Relaxed structures: P63/mmc Na3Sb(10-11) on I-42d CuGaSe2(103)

2 cells of Na3Sb(10-11) on 2 of CuGaSe2(103), with [1-210] along [3-1-1]; the film is strained by +3.5% and −2.3% in the plane and −0.3% along its normal. The learned potential PET-MAD placed the film on the substrate, for up to three pairs of terminations. DFT then relaxed up to 6 Å on each side of the interface, with the rest of the substrate held and the rest of the film rigid, and the same atoms of each slab alone.

The interface (32 Cu, 32 Ga, 72 Na, 24 Sb and 64 Se atoms), relaxed in r2SCAN+rVV10:
224
Lattice="2.7971 10.0444 0 -11.1886 0 0 0 0 61.44" pbc="T T F"
Se -7.337 9.321 6.683
Se -1.743 9.321 6.683
Se -7.104 5.571 7.322
Se -1.509 5.571 7.322
Cu -8.539 0.664 7.393
Cu -2.945 0.664 7.393
Cu -6.064 7.651 7.79
Cu -0.469 7.651 7.79
Ga -6.026 3.937 8.492
Ga -0.432 3.937 8.492
Se -6.943 1.71 8.59
Se -1.349 1.71 8.59
Ga -8.316 9.735 8.794
Ga -2.721 9.735 8.794
Se -4.186 7.808 9.223
Se 1.408 7.808 9.223
Cu -8.156 5.923 9.437
Cu -2.562 5.923 9.437
Se -9.761 4.074 9.995
Se -4.166 4.074 9.995
Cu -8.474 2.082 10.428
Cu -2.88 2.082 10.428
Se -9.805 0.133 10.807
Se -4.21 0.133 10.807
Ga -5.566 8.256 11.153
Ga 0.028 8.256 11.153
Se -7.026 6.341 11.534
Se -1.431 6.341 11.534
Ga -5.594 4.428 11.938
Ga 0 4.428 11.938
Se -6.993 2.483 12.31
Se -1.399 2.483 12.31
Cu -5.594 0.574 12.706
Cu 0 0.574 12.706
Se -4.174 8.691 13.091
Se 1.42 8.691 13.091
Cu -8.392 6.765 13.475
Cu -2.797 6.765 13.475
Se -9.79 4.856 13.871
Se -4.196 4.856 13.871
Ga -8.392 2.911 14.244
Ga -2.797 2.911 14.244
Se -9.812 0.984 14.628
Se -4.217 0.984 14.628
Ga -5.594 9.101 15.012
Ga 0 9.101 15.012
Se -6.993 7.157 15.385
Se -1.399 7.157 15.385
Cu -5.594 5.248 15.781
Cu 0 5.248 15.781
Se -6.971 3.321 16.165
Se -1.377 3.321 16.165
Cu -5.594 1.394 16.55
Cu 0 1.394 16.55
Se -4.196 9.53 16.946
Se 1.399 9.53 16.946
Ga -8.392 7.585 17.318
Ga -2.797 7.585 17.318
Se -4.217 5.658 17.703
Se 1.377 5.658 17.703
Ga -8.392 3.731 18.087
Ga -2.797 3.731 18.087
Se -9.79 1.786 18.459
Se -4.196 1.786 18.459
Cu -5.594 9.921 18.855
Cu 0 9.921 18.855
Se -6.971 7.995 19.24
Se -1.377 7.995 19.24
Cu -5.594 6.068 19.624
Cu 0 6.068 19.624
Se -6.993 4.159 20.02
Se -1.399 4.159 20.02
Ga -5.594 2.214 20.393
Ga 0 2.214 20.393
Se -7.015 0.287 20.777
Se -1.42 0.287 20.777
Ga -8.392 8.405 21.161
Ga -2.797 8.405 21.161
Se -4.196 6.46 21.534
Se 1.399 6.46 21.534
Cu -8.392 4.551 21.93
Cu -2.797 4.551 21.93
Se -9.768 2.624 22.314
Se -4.174 2.624 22.314
Cu -8.392 0.697 22.699
Cu -2.797 0.697 22.699
Se -6.993 8.832 23.095
Se -1.399 8.832 23.095
Ga -5.594 6.888 23.467
Ga 0 6.888 23.467
Se -7.015 4.961 23.852
Se -1.42 4.961 23.852
Ga -5.594 3.034 24.236
Ga 0 3.034 24.236
Se -6.993 1.089 24.608
Se -1.399 1.089 24.608
Cu -8.392 9.225 25.005
Cu -2.797 9.225 25.005
Se -4.085 7.261 25.328
Se 1.412 7.302 25.38
Cu -2.764 5.322 25.813
Cu -8.361 5.374 25.902
Se -9.778 3.404 26.181
Se -4.184 3.439 26.161
Ga -8.318 1.494 26.608
Ga -2.747 1.546 26.596
Se -6.903 9.564 26.836
Se -1.476 9.707 26.897
Ga -0.138 7.777 27.225
Ga -5.434 7.685 27.262
Se -6.709 5.63 27.674
Se -1.383 5.769 27.72
Cu -5.442 3.618 28.209
Cu 0.112 3.945 28.174
Ga -8.998 5.838 28.303
Se -1.349 1.916 28.52
Se -7 1.861 28.596
Cu -8.361 10.022 28.645
Cu -2.969 9.864 28.801
Se 1.488 8.025 28.988
Se -4.182 7.861 29.3
Se -3.916 4.084 29.974
Ga -2.41 6.117 29.957
Se -9.576 4.373 30.062
Na -6.977 7.709 30.31
Ga -2.832 1.862 30.614
Ga -8.524 2.227 30.635
Se -4.423 0.073 30.694
Se -10.08 0.483 30.681
Na -5.59 2.508 31.469
Na -0.362 3.394 31.7
Na 0.804 8.737 31.653
Na -4.675 9.509 31.786
Na -4.706 5.868 32.019
Sb -1.409 6.449 32.357
Na -9.009 5.6 32.788
Sb -2.166 1.491 33.141
Sb -7.936 2.551 33.246
Sb -6.666 7.582 33.437
Na -10.522 0.472 33.462
Na -1.572 9.324 33.607
Na -2.45 4.212 34.12
Na -5.163 2.138 34.823
Na -3.983 7.095 34.917
Na -6.816 5.118 35.362
Na -5.38 10.024 35.455
Na -9.892 3.149 35.75
Na -8.371 8.121 35.871
Na -0.934 6.559 36.063
Na -2.418 1.348 36.202
Sb -3.861 4.372 36.748
Sb -2.462 9.394 36.748
Sb -10.841 0.716 37.466
Sb -9.442 5.738 37.466
Na -5.231 2.035 38.132
Na -1.033 3.705 38.142
Na -3.833 7.057 38.132
Na 0.366 8.727 38.142
Na -8.01 0.016 38.825
Na -6.611 5.038 38.825
Na -9.399 3.037 39.5
Na -8.001 8.06 39.5
Na -0.989 1.023 40.196
Na -3.788 4.374 40.185
Na 0.409 6.045 40.196
Na -2.389 9.396 40.185
Sb -6.569 2.342 40.861
Sb -5.17 7.364 40.861
Sb -0.962 3.708 41.58
Sb 0.437 8.73 41.58
Na -7.94 0.005 42.245
Na -6.541 5.027 42.245
Na -3.741 1.675 42.256
Na -2.342 6.697 42.256
Na -9.319 3.008 42.939
Na -7.921 8.03 42.939
Na -0.919 1.007 43.614
Na 0.48 6.029 43.614
Na -6.496 2.344 44.299
Na -2.299 4.015 44.309
Na -5.098 7.366 44.299
Na -0.9 9.037 44.309
Sb -9.277 0.312 44.975
Sb -7.879 5.334 44.975
Sb -3.67 1.678 45.693
Sb -2.271 6.7 45.693
Na -9.249 2.997 46.359
Na -5.051 4.667 46.37
Na -7.851 8.019 46.359
Na -3.652 9.689 46.37
Na -0.839 0.978 47.053
Na 0.56 6 47.053
Na -2.228 3.999 47.728
Na -0.83 9.021 47.728
Na -9.204 0.314 48.412
Na -5.007 1.985 48.423
Na -7.806 5.336 48.412
Na -3.608 7.007 48.423
Sb 0.602 3.304 49.089
Sb 2 8.326 49.089
Sb -4.979 4.67 49.807
Sb -3.581 9.692 49.807
Na -0.837 0.999 50.484
Na -7.8 2.636 50.499
Na 0.561 6.021 50.484
Na -6.401 7.658 50.499
Na -2.248 3.991 51.313
Na -0.849 9.013 51.313
Na -5 1.986 51.667
Na -3.601 7.008 51.667
Na 0.754 3.341 52.365
Na 2.152 8.363 52.365
Na -6.216 4.958 52.615
Na -4.817 9.98 52.615
Sb -2.248 1.311 53.318
Sb -0.849 6.334 53.318
Sb -7.832 2.683 53.816
Sb -6.433 7.705 53.816
Na -10.013 0.546 54.621
Na -8.614 5.569 54.621
Na -5.079 1.992 54.841
Na -1.366 3.772 54.798
Na -3.681 7.014 54.841
Na 0.033 8.794 54.798

The strained slab of P63/mmc Na3Sb(10-11) alone (72 Na and 24 Sb atoms), relaxed in r2SCAN+rVV10:
96
Lattice="2.7971 10.0444 0 -11.1886 0 0 0 0 38.4" pbc="T T F"
Na 0.634 8.611 7.535
Na -5.22 1.991 7.705
Na -8.988 0.191 7.834
Na -7.624 5.297 7.786
Na -3.791 7.067 7.797
Na -0.016 3.399 8.255
Sb -2.439 1.338 8.764
Sb -1.011 6.329 8.769
Sb -7.973 2.667 9.192
Sb -6.567 7.659 9.355
Na -2.719 4.103 9.894
Na -1.165 9.062 10.058
Na -0.026 0.236 10.26
Na 1.648 6.179 10.264
Na -5.237 1.973 10.875
Na -3.875 7.065 10.965
Na -8.008 0.104 11.223
Na -6.627 4.914 11.186
Na -9.599 3.066 11.925
Na -2.456 1.423 12.111
Na -1.089 6.338 12.102
Na -7.652 7.928 12.346
Sb -3.889 4.362 12.772
Sb -2.49 9.384 12.772
Sb -10.869 0.706 13.491
Sb -9.47 5.728 13.491
Na -5.26 2.025 14.156
Na -1.061 3.695 14.167
Na -3.861 7.047 14.156
Na 0.338 8.717 14.167
Na -8.038 0.006 14.85
Na -6.639 5.029 14.85
Na -9.427 3.027 15.525
Na -8.029 8.05 15.525
Na -1.017 1.013 16.22
Na -3.816 4.364 16.209
Na 0.381 6.035 16.22
Na -2.417 9.386 16.209
Sb -6.597 2.332 16.886
Sb -5.199 7.354 16.886
Sb -0.99 3.698 17.604
Sb 0.409 8.72 17.604
Na -3.769 1.665 18.28
Na -6.569 5.017 18.27
Na -2.37 6.687 18.28
Na -5.171 10.039 18.27
Na -9.348 2.998 18.964
Na -7.949 8.021 18.964
Na -0.947 0.997 19.639
Na 0.452 6.019 19.639
Na -6.524 2.334 20.323
Na -2.327 4.005 20.334
Na -5.126 7.356 20.323
Na -0.928 9.027 20.334
Sb -9.305 0.302 21
Sb -7.907 5.324 21
Sb -3.698 1.668 21.718
Sb -2.299 6.69 21.718
Na -9.277 2.987 22.384
Na -5.079 4.657 22.394
Na -7.879 8.009 22.384
Na -3.68 9.679 22.394
Na -0.867 0.968 23.078
Na 0.531 5.99 23.078
Na -2.256 3.989 23.753
Na -0.858 9.011 23.753
Na -9.232 0.304 24.437
Na -5.035 1.975 24.448
Na -7.834 5.326 24.437
Na -3.637 6.997 24.448
Sb 0.574 3.294 25.113
Sb 1.972 8.316 25.113
Sb -5.008 4.66 25.832
Sb -3.609 9.682 25.832
Na -0.865 0.989 26.509
Na -7.828 2.626 26.524
Na 0.533 6.011 26.509
Na -6.429 7.648 26.524
Na -2.276 3.981 27.338
Na -0.877 9.003 27.338
Na -5.028 1.976 27.692
Na -3.629 6.998 27.692
Na 0.726 3.331 28.39
Na 2.124 8.353 28.39
Na -6.244 4.948 28.64
Na -4.845 9.97 28.64
Sb -2.276 1.301 29.343
Sb -0.877 6.324 29.343
Sb -7.86 2.673 29.841
Sb -6.461 7.695 29.841
Na -10.041 0.536 30.646
Na -8.642 5.559 30.646
Na -1.394 3.762 30.823
Na 0.004 8.784 30.823
Na -5.107 1.982 30.865
Na -3.709 7.004 30.865

The interface (32 Cu, 32 Ga, 72 Na, 24 Sb and 64 Se atoms), relaxed in r2SCAN+rVV10:
224
Lattice="2.7971 10.0444 0 -11.1886 0 0 0 0 64" pbc="T T F"
Se -7.136 0.865 7.696
Se -1.542 0.865 7.696
Se -4.217 7.05 8.54
Se 1.378 7.05 8.54
Ga -3.285 9.265 8.787
Ga 2.309 9.265 8.787
Se -9.804 3.21 9.448
Se -4.21 3.21 9.448
Ga -8.753 5.297 9.704
Ga -3.159 5.297 9.704
Cu -8.228 1.285 9.751
Cu -2.634 1.285 9.751
Se -6.982 9.44 10.264
Se -1.388 9.44 10.264
Cu -5.501 7.519 10.535
Cu 0.094 7.519 10.535
Se -6.881 5.599 11.109
Se -1.287 5.599 11.109
Ga -5.575 3.526 11.404
Ga 0.02 3.526 11.404
Se -7.036 1.66 11.819
Se -1.441 1.66 11.819
Ga -8.364 9.808 12.209
Ga -2.77 9.808 12.209
Se -4.203 7.875 12.555
Se 1.391 7.875 12.555
Cu -8.403 5.951 12.944
Cu -2.809 5.951 12.944
Se -9.768 4.018 13.356
Se -4.174 4.018 13.356
Cu -8.392 2.091 13.74
Cu -2.797 2.091 13.74
Se -9.79 0.182 14.137
Se -4.196 0.182 14.137
Ga -5.594 8.282 14.509
Ga 0 8.282 14.509
Se -7.014 6.355 14.893
Se -1.42 6.355 14.893
Ga -5.594 4.428 15.278
Ga 0 4.428 15.278
Se -6.993 2.483 15.65
Se -1.399 2.483 15.65
Cu -5.594 0.574 16.046
Cu 0 0.574 16.046
Se -4.174 8.691 16.431
Se 1.42 8.691 16.431
Cu -8.392 6.765 16.815
Cu -2.797 6.765 16.815
Se -9.79 4.856 17.211
Se -4.196 4.856 17.211
Ga -8.392 2.911 17.584
Ga -2.797 2.911 17.584
Se -9.812 0.984 17.968
Se -4.217 0.984 17.968
Ga -5.594 9.101 18.352
Ga 0 9.101 18.352
Se -6.993 7.157 18.725
Se -1.399 7.157 18.725
Cu -5.594 5.248 19.121
Cu 0 5.248 19.121
Se -6.971 3.321 19.505
Se -1.377 3.321 19.505
Cu -5.594 1.394 19.889
Cu 0 1.394 19.889
Se -4.196 9.53 20.286
Se 1.399 9.53 20.286
Ga -8.392 7.585 20.658
Ga -2.797 7.585 20.658
Se -4.217 5.658 21.042
Se 1.377 5.658 21.042
Ga -8.392 3.731 21.427
Ga -2.797 3.731 21.427
Se -9.79 1.786 21.799
Se -4.196 1.786 21.799
Cu -5.594 9.921 22.195
Cu 0 9.921 22.195
Se -6.971 7.995 22.58
Se -1.377 7.995 22.58
Cu -5.594 6.068 22.964
Cu 0 6.068 22.964
Se -6.993 4.159 23.36
Se -1.399 4.159 23.36
Ga -5.594 2.214 23.733
Ga 0 2.214 23.733
Se -7.015 0.287 24.117
Se -1.42 0.287 24.117
Ga -8.392 8.405 24.501
Ga -2.797 8.405 24.501
Se -4.196 6.46 24.874
Se 1.399 6.46 24.874
Cu -8.392 4.551 25.27
Cu -2.797 4.551 25.27
Se -9.768 2.624 25.654
Se -4.174 2.624 25.654
Cu -8.392 0.697 26.038
Cu -2.797 0.697 26.038
Se -6.993 8.832 26.435
Se -1.399 8.832 26.435
Ga -5.549 6.883 26.789
Ga 0.001 6.869 26.769
Se -7.001 4.971 27.186
Se -1.467 4.967 27.207
Ga -5.565 3.037 27.647
Ga 0 3.058 27.577
Se -6.955 1.044 27.949
Se -1.386 1.082 27.916
Cu -8.383 9.129 28.391
Cu -2.678 9.145 28.521
Se -4.282 7.32 28.809
Se 1.252 7.32 28.768
Cu -8.171 5.59 29.199
Cu -2.584 5.468 29.307
Se -9.683 3.605 29.402
Se -4.212 3.52 29.641
Ga -6.602 7.611 29.646
Ga -8.411 1.556 29.834
Ga -1 7.583 29.761
Ga -2.74 1.585 29.876
Se -7.242 9.83 30.389
Se -1.506 9.839 30.552
Cu -0.324 3.929 30.83
Se -7.131 6.075 31.346
Se -1.392 5.912 31.413
Se -1.412 2.056 31.775
Cu -5.19 2.905 31.803
Se -7.343 1.816 31.906
Na -4.218 5.819 32.099
Cu -0.327 0.012 32.321
Cu -3.194 9.956 32.362
Na 1.497 6.812 32.612
Na -6.17 8.585 32.919
Na -9.976 2.118 33.275
Na -7.462 4.276 33.388
Na -3.235 0.592 33.592
Na -1.716 4.091 33.928
Sb -4.659 3.352 34.238
Sb -3.283 8.274 34.182
Sb 2.407 9.343 34.685
Sb 1.118 4.658 34.938
Na -6.434 1.073 35.209
Na -0.469 7.432 35.297
Na -4.692 6.02 35.529
Na -6.05 8.982 36.318
Na -7.461 3.929 36.498
Na -10.545 1.997 36.696
Na -8.789 6.915 36.762
Na -2.05 0.033 37.315
Na -4.44 3.188 37.407
Na -0.494 4.938 37.519
Na -3.126 8.42 37.515
Sb -7.403 1.251 38.233
Sb -6.004 6.273 38.233
Sb -1.795 2.617 38.951
Sb -0.397 7.64 38.951
Na -4.574 0.584 39.627
Na -7.375 3.936 39.617
Na -3.176 5.606 39.627
Na -5.976 8.959 39.617
Na -10.153 1.918 40.31
Na -8.755 6.94 40.31
Na -0.354 4.939 40.985
Na 1.045 9.961 40.985
Na -7.33 1.254 41.67
Na -3.133 2.924 41.681
Na -5.931 6.276 41.67
Na -1.734 7.947 41.681
Sb -8.712 4.243 42.346
Sb -7.314 9.265 42.346
Sb -4.503 0.587 43.065
Sb -3.105 5.609 43.065
Na -10.083 1.906 43.731
Na -5.884 3.576 43.741
Na -8.684 6.929 43.731
Na -4.486 8.598 43.741
Na -0.274 4.91 44.424
Na 1.125 9.932 44.424
Na -3.062 2.909 45.099
Na -1.663 7.931 45.099
Na -5.841 0.894 45.794
Na -8.639 4.245 45.784
Na -4.442 5.916 45.794
Na -7.241 9.268 45.784
Sb -0.232 2.213 46.46
Sb 1.167 7.235 46.46
Sb -5.813 3.579 47.178
Sb -4.414 8.601 47.178
Na -0.204 4.898 47.844
Na 1.195 9.921 47.844
Na -8.592 1.546 47.855
Na -7.194 6.568 47.855
Na -2.982 2.88 48.538
Na -1.584 7.902 48.538
Na -5.77 0.878 49.213
Na -4.371 5.901 49.213
Na -0.159 2.215 49.898
Na -7.15 3.886 49.908
Na 1.24 7.237 49.898
Na -5.752 8.908 49.908
Sb -2.94 0.183 50.574
Sb -1.541 5.205 50.574
Sb -8.521 1.549 51.292
Sb -7.123 6.571 51.292
Na -2.98 2.9 51.97
Na 1.245 4.538 51.984
Na -1.582 7.922 51.97
Na 2.644 9.56 51.984
Na -5.789 0.87 52.798
Na -4.391 5.893 52.798
Na -7.143 3.887 53.153
Na -5.744 8.909 53.153
Na -2.788 0.22 53.85
Na -1.389 5.242 53.85
Na -9.758 1.837 54.1
Na -8.359 6.859 54.1
Sb -4.391 3.213 54.803
Sb -2.992 8.235 54.803
Sb 1.214 4.584 55.301
Sb 2.612 9.606 55.301
Na -0.967 2.448 56.106
Na 0.431 7.47 56.106
Na -4.908 0.651 56.283
Na -7.222 3.893 56.326
Na -3.509 5.674 56.283
Na -5.824 8.915 56.326

The interface (32 Cu, 32 Ga, 72 Na, 24 Sb and 64 Se atoms), relaxed in r2SCAN+rVV10:
224
Lattice="2.7971 10.0444 0 -11.1886 0 0 0 0 64" pbc="T T F"
Se -7.337 9.321 7.736
Se -1.743 9.321 7.736
Cu -8.539 0.664 8.447
Cu -2.945 0.664 8.447
Se -7.104 5.571 8.375
Se -1.509 5.571 8.375
Cu -6.064 7.651 8.843
Cu -0.469 7.651 8.843
Ga -6.026 3.937 9.545
Ga -0.432 3.937 9.545
Se -6.943 1.71 9.643
Se -1.349 1.71 9.643
Ga -8.316 9.735 9.847
Ga -2.721 9.735 9.847
Se -4.186 7.808 10.277
Se 1.408 7.808 10.277
Cu -8.156 5.923 10.49
Cu -2.562 5.923 10.49
Se -9.761 4.074 11.048
Se -4.166 4.074 11.048
Cu -8.474 2.082 11.481
Cu -2.88 2.082 11.481
Se -9.805 0.133 11.86
Se -4.21 0.133 11.86
Ga -5.566 8.256 12.206
Ga 0.028 8.256 12.206
Se -7.026 6.341 12.587
Se -1.431 6.341 12.587
Ga -5.594 4.428 12.991
Ga 0 4.428 12.991
Se -6.993 2.483 13.364
Se -1.399 2.483 13.364
Cu -5.594 0.574 13.76
Cu 0 0.574 13.76
Se -4.174 8.691 14.144
Se 1.42 8.691 14.144
Cu -8.392 6.765 14.528
Cu -2.797 6.765 14.528
Se -9.79 4.856 14.925
Se -4.196 4.856 14.925
Ga -8.392 2.911 15.297
Ga -2.797 2.911 15.297
Se -9.812 0.984 15.681
Se -4.217 0.984 15.681
Ga -5.594 9.101 16.066
Ga 0 9.101 16.066
Se -6.993 7.157 16.438
Se -1.399 7.157 16.438
Cu -5.594 5.248 16.834
Cu 0 5.248 16.834
Se -6.971 3.321 17.219
Se -1.377 3.321 17.219
Cu -5.594 1.394 17.603
Cu 0 1.394 17.603
Se -4.196 9.53 17.999
Se 1.399 9.53 17.999
Ga -8.392 7.585 18.372
Ga -2.797 7.585 18.372
Se -4.217 5.658 18.756
Se 1.377 5.658 18.756
Ga -8.392 3.731 19.14
Ga -2.797 3.731 19.14
Se -9.79 1.786 19.513
Se -4.196 1.786 19.513
Cu -5.594 9.921 19.909
Cu 0 9.921 19.909
Se -6.971 7.995 20.293
Se -1.377 7.995 20.293
Cu -5.594 6.068 20.677
Cu 0 6.068 20.677
Se -6.993 4.159 21.074
Se -1.399 4.159 21.074
Ga -5.594 2.214 21.446
Ga 0 2.214 21.446
Se -7.015 0.287 21.83
Se -1.42 0.287 21.83
Ga -8.392 8.405 22.215
Ga -2.797 8.405 22.215
Se -4.196 6.46 22.587
Se 1.399 6.46 22.587
Cu -8.392 4.551 22.983
Cu -2.797 4.551 22.983
Se -9.768 2.624 23.368
Se -4.174 2.624 23.368
Cu -8.392 0.697 23.752
Cu -2.797 0.697 23.752
Se -6.993 8.832 24.148
Se -1.399 8.832 24.148
Ga -5.594 6.888 24.521
Ga 0 6.888 24.521
Se -7.015 4.961 24.905
Se -1.42 4.961 24.905
Ga -5.594 3.034 25.289
Ga 0 3.034 25.289
Se -6.993 1.089 25.662
Se -1.399 1.089 25.662
Cu -8.392 9.225 26.058
Cu -2.797 9.225 26.058
Se -4.176 7.304 26.439
Se 1.48 7.271 26.388
Cu -8.353 5.34 26.863
Cu -2.783 5.391 26.986
Se -9.762 3.44 27.196
Se -4.146 3.406 27.21
Ga -2.752 1.457 27.651
Ga -8.274 1.575 27.685
Se -6.99 9.722 27.919
Se -1.433 9.599 27.974
Ga -5.707 7.751 28.303
Ga 0.099 7.754 28.283
Se -6.974 5.761 28.745
Se -1.195 5.681 28.792
Cu 0.058 3.6 29.123
Cu -5.405 4.006 29.219
Ga -3.516 5.74 29.529
Se -1.432 1.817 29.631
Se -6.859 2.02 29.595
Cu -8.278 10.035 29.913
Cu -2.835 10.009 29.893
Se -4.201 7.946 30.189
Se 1.507 8.079 30.173
Se -9.694 4.215 30.913
Ga -8.169 6.227 31.018
Se -4.03 4.114 31.244
Na -1.1 7.856 31.331
Se -9.576 0.344 31.703
Ga -2.826 1.862 31.731
Ga -8.308 2.377 31.699
Na -1.223 4.595 31.712
Se -4.627 0.38 32.029
Na -4.356 9.483 32.748
Na -5.856 5.585 32.822
Na 2.151 8.894 32.882
Na 0.84 3.848 33.678
Sb -1.569 1.891 33.985
Sb -0.299 6.685 34.025
Sb -7.432 2.98 34.198
Na -9.876 0.817 34.536
Na -0.661 9.559 34.676
Na -8.546 6.169 34.765
Sb -5.963 7.931 34.791
Na -2.252 4.625 34.956
Na -4.629 2.308 35.319
Na -3.079 7.499 35.779
Na -7.45 0.369 36.492
Na -6.014 5.387 36.593
Na -9.092 3.466 36.93
Na -1.856 1.766 37.148
Na -0.303 6.794 37.113
Na -7.713 8.539 37.097
Sb -3.208 4.749 37.817
Sb -1.809 9.772 37.817
Sb -10.188 1.093 38.535
Sb -8.789 6.116 38.535
Na -4.579 2.413 39.201
Na -0.38 4.082 39.211
Na -3.18 7.435 39.201
Na 1.019 9.104 39.211
Na -7.357 0.394 39.895
Na -5.958 5.416 39.895
Na -8.746 3.415 40.57
Na -7.348 8.437 40.57
Na -0.336 1.4 41.265
Na -3.135 4.752 41.254
Na 1.062 6.423 41.265
Na -1.736 9.774 41.254
Sb -5.916 2.719 41.931
Sb -4.518 7.741 41.931
Sb -0.309 4.085 42.649
Sb 1.09 9.108 42.649
Na -7.287 0.382 43.315
Na -3.088 2.052 43.325
Na -5.888 5.404 43.315
Na -1.689 7.074 43.325
Na -8.667 3.386 44.008
Na -7.268 8.408 44.008
Na -0.266 1.385 44.683
Na 1.133 6.407 44.683
Na -5.843 2.721 45.368
Na -1.646 4.392 45.379
Na -4.445 7.744 45.368
Na -0.248 9.415 45.379
Sb -8.624 0.689 46.044
Sb -7.226 5.711 46.044
Sb -3.017 2.055 46.763
Sb -1.618 7.077 46.763
Na -5.796 0.022 47.439
Na -8.596 3.374 47.429
Na -4.398 5.044 47.439
Na -7.198 8.397 47.429
Na -0.186 1.355 48.122
Na 1.212 6.378 48.122
Na -1.575 4.377 48.797
Na -0.177 9.399 48.797
Na -8.551 0.691 49.482
Na -4.354 2.362 49.492
Na -7.153 5.713 49.482
Na -2.956 7.384 49.492
Sb -9.934 3.681 50.158
Sb -8.535 8.703 50.158
Sb -5.725 0.025 50.877
Sb -4.327 5.047 50.877
Na -7.013 2.998 51.384
Na -5.614 8.02 51.384
Na -0.254 1.396 51.475
Na 1.145 6.418 51.475
Na -1.621 4.422 52.32
Na -0.222 9.444 52.32
Na -7.54 0.477 53.28
Na -4.423 2.426 53.331
Na -6.142 5.499 53.28
Na -3.024 7.448 53.331
Na -9.865 3.711 53.434
Na -8.467 8.733 53.434
Sb -1.469 1.73 54.267
Sb -0.07 6.752 54.267
Sb -7.193 3.059 55.031
Sb -5.794 8.081 55.031
Na -9.917 1.026 55.59
Na -8.518 6.048 55.59
Na -1.104 4.337 55.719
Na 0.295 9.359 55.719
Na -6.75 0.236 56.277
Na -5.351 5.258 56.277

The strained slab of P63/mmc Na3Sb(10-11) alone (72 Na and 24 Sb atoms), relaxed in r2SCAN+rVV10:
96
Lattice="2.7971 10.0444 0 -11.1886 0 0 0 0 38.4" pbc="T T F"
Na -0.776 9.54 7.247
Na -2.191 4.526 7.265
Na -7.843 0.419 7.791
Na -6.466 5.445 7.787
Na 0.978 3.724 7.937
Na 2.388 8.753 7.95
Sb -1.726 1.689 8.524
Sb -0.325 6.71 8.524
Sb -7.49 3.029 9.279
Sb -6.083 8.05 9.277
Na -10.258 1.045 10.109
Na -8.868 6.053 10.109
Na -4.521 2.331 10.194
Na -3.118 7.345 10.199
Na -1.364 4.27 10.265
Na 0.007 9.301 10.252
Na -7.305 0.323 11.177
Na -5.9 5.357 11.174
Na -8.64 3.351 12.088
Na -7.268 8.38 12.072
Na -1.94 1.751 12.152
Na -0.534 6.778 12.156
Sb -3.22 4.734 12.667
Sb -1.821 9.756 12.667
Sb -10.2 1.078 13.386
Sb -8.801 6.101 13.386
Na -4.591 2.397 14.051
Na -0.392 4.067 14.062
Na -3.192 7.42 14.051
Na 1.007 9.089 14.062
Na -7.369 0.379 14.745
Na -5.97 5.401 14.745
Na -8.758 3.4 15.42
Na -7.36 8.422 15.42
Na -0.348 1.385 16.115
Na -3.147 4.736 16.105
Na 1.05 6.407 16.115
Na -1.748 9.759 16.105
Sb -5.928 2.704 16.781
Sb -4.529 7.726 16.781
Sb -0.321 4.07 17.499
Sb 1.078 9.092 17.499
Na -7.299 0.367 18.165
Na -3.1 2.037 18.175
Na -5.9 5.389 18.165
Na -1.701 7.059 18.175
Na -8.679 3.37 18.859
Na -7.28 8.393 18.859
Na -0.278 1.369 19.534
Na 1.121 6.392 19.534
Na -5.855 2.706 20.218
Na -1.658 4.377 20.229
Na -4.457 7.729 20.218
Na -0.259 9.399 20.229
Sb -8.636 0.674 20.895
Sb -7.238 5.696 20.895
Sb -3.029 2.04 21.613
Sb -1.63 7.062 21.613
Na -5.808 0.007 22.289
Na -8.608 3.359 22.279
Na -4.41 5.029 22.289
Na -7.21 8.381 22.279
Na -0.198 1.34 22.973
Na 1.2 6.362 22.973
Na -1.587 4.361 23.648
Na -0.189 9.384 23.648
Na -8.563 0.676 24.332
Na -4.366 2.347 24.343
Na -7.165 5.698 24.332
Na -2.968 7.369 24.343
Sb -9.946 3.666 25.009
Sb -8.547 8.688 25.009
Sb -5.737 0.01 25.727
Sb -4.338 5.032 25.727
Na -7.025 2.982 26.234
Na -5.626 8.005 26.234
Na -0.266 1.38 26.325
Na 1.133 6.403 26.325
Na -1.633 4.407 27.17
Na -0.234 9.429 27.17
Na -7.552 0.461 28.131
Na -6.154 5.484 28.131
Na -4.435 2.411 28.181
Na -3.036 7.433 28.181
Na -9.877 3.696 28.284
Na -8.479 8.718 28.284
Sb -1.481 1.715 29.118
Sb -0.082 6.737 29.118
Sb -7.205 3.044 29.882
Sb -5.806 8.066 29.882
Na -9.929 1.011 30.441
Na -8.53 6.033 30.441
Na -1.116 4.321 30.57
Na 0.283 9.344 30.57
Na -6.762 0.221 31.128
Na -5.364 5.243 31.128
